Relaxed crystal structures

MnPt (P4/mmm), relaxed in r2SCAN:
{"group": "P4/mmm", "cell": {"a": 2.952, "c": 3.453}, "sites": [["Mn", "1a", 0, 0, 0], ["Pt", "1d", 0.5, 0.5, 0.5]]}

TcCo (P4/mmm), relaxed in r2SCAN:
{"group": "P4/mmm", "cell": {"a": 2.594, "c": 3.679}, "sites": [["Tc", "1a", 0, 0, 0], ["Co", "1d", 0.5, 0.5, 0.5]]}
